Relaxed structures: In0.125Ga0.875As/In0.1875Al0.1875Ga0.625As0.75Sb0.25 on GaAs(001)

Each layer is strained to the substrate's lattice, and an alloy is one quasirandom cell.

Bulk In0.1875Al0.1875Ga0.625As0.75Sb0.25, strained in its (001) plane (3 Al, 12 As, 10 Ga, 3 In and 4 Sb atoms), relaxed in r2SCAN+rVV10:
32
Lattice="7.9917 0 0 0 7.9917 0 0 0 12.0682" pbc="T T T"
Ga 4.093 0.02 0.706
Ga 7.882 0.117 0.775
Ga 4.035 3.978 0.825
In 0.012 3.897 0.918
Sb 2.019 0.015 2.256
As 5.958 0.039 2.282
As 2.135 3.982 2.378
As 5.897 3.98 2.387
Ga 5.954 6.013 3.742
Ga 5.94 1.994 3.764
Al 2.029 5.918 3.832
Al 2.041 2.072 3.853
As 7.955 1.967 5.146
As 7.964 6.018 5.158
As 4.027 2.034 5.261
As 4.016 5.947 5.277
Ga 4.01 0.014 6.58
Ga 7.945 0.003 6.578
Ga 4.041 3.959 6.785
In 7.953 3.984 6.802
Sb 1.996 0.11 8.141
Sb 5.957 0.007 8.251
As 2.107 3.877 8.27
As 5.888 3.971 8.374
In 2.131 5.949 9.789
Ga 5.871 5.918 9.794
Al 2.032 2.055 9.884
Ga 5.958 2.057 9.872
As 7.982 1.972 11.254
Sb 7.902 6.038 11.337
As 4.011 2.032 11.366
As 4.101 5.962 11.452

A superlattice of the two layers (5 Al, 43 As, 35 Ga, 8 In and 5 Sb atoms), relaxed in r2SCAN:
96
Lattice="7.9917 0 0 0 7.9917 0 0 0 35.3727" pbc="T T T"
Ga 7.987 4.032 0.642
In 0.035 7.976 0.613
Ga 4.001 4.042 0.674
Ga 3.979 7.964 0.7
As 1.991 4.016 2.111
As 6.004 4.105 2.059
As 5.931 7.893 2.117
As 2.075 0.002 2.215
Ga 2.013 2.03 3.588
In 5.991 2.017 3.58
Ga 2.007 5.982 3.599
Ga 5.99 5.987 3.603
As 0.004 5.997 5.025
As 3.998 5.985 5.033
As 0.094 2.004 5.091
As 3.912 2.011 5.104
Ga 0.018 4.012 6.476
Ga 3.987 4.012 6.473
Ga 0.019 7.983 6.478
Ga 3.984 7.98 6.477
As 5.996 0.005 7.894
As 2.014 4.011 7.891
As 5.986 3.998 7.871
As 2.002 7.984 7.913
Ga 2.013 2.015 9.309
Ga 5.983 2.017 9.313
Ga 2.011 5.984 9.305
Ga 5.983 5.981 9.308
As 0.006 2.083 10.7
As 0.016 5.917 10.679
As 3.98 5.99 10.74
As 3.994 2.003 10.766
Ga 0.034 4.013 12.188
Ga 3.972 4.012 12.189
In 0.023 7.984 12.226
Ga 3.981 7.976 12.172
As 5.998 4.084 13.549
As 2.123 0.005 13.744
As 2.004 3.992 13.682
As 5.876 7.902 13.661
In 5.961 2.033 15.116
Ga 2.034 5.991 15.134
Ga 5.954 5.958 15.102
Ga 2.047 2 15.155
As 7.973 6.061 16.477
As 0.083 1.92 16.586
As 4.009 5.942 16.605
As 3.928 2.04 16.711
Ga 4.054 7.96 18.004
Ga 7.926 7.956 18.014
In 0.026 4.024 18.091
Ga 3.976 4.019 18.141
As 5.975 7.969 19.511
As 5.916 4.006 19.603
Sb 2.006 7.949 19.572
As 2.079 4.013 19.671
Ga 5.962 1.985 20.96
Ga 5.948 5.994 21.021
Al 2.011 2.067 21.1
Al 2.022 5.901 21.17
As 7.939 1.963 22.407
As 4.034 2.033 22.474
As 7.945 6.007 22.456
As 4.025 5.937 22.571
Ga 4.017 0.029 23.837
Ga 7.935 0.003 23.847
Ga 4.045 3.937 24.049
In 7.945 3.968 24.084
Sb 1.996 0.115 25.399
Sb 5.955 0.01 25.523
As 2.11 3.87 25.542
As 5.88 3.963 25.654
Ga 5.957 2.052 27.147
Ga 5.867 5.919 27.067
In 2.128 5.953 27.056
Al 2.028 2.049 27.155
As 7.978 1.98 28.528
As 4.01 2.017 28.632
Sb 7.898 6.031 28.619
As 4.099 5.974 28.729
Ga 4.096 0.028 30.074
Ga 7.874 0.126 30.11
Ga 4.042 3.97 30.139
In 0.003 3.891 30.284
Sb 1.999 0.036 31.598
As 5.973 0.053 31.651
As 2.165 3.964 31.695
As 5.868 3.965 31.74
Al 2.032 5.909 33.116
Ga 5.95 6.009 33.081
Ga 5.928 2 33.166
Al 2.06 2.085 33.211
As 0 5.894 34.443
As 7.983 2.116 34.51
As 3.983 6.017 34.582
As 4.004 1.994 34.69
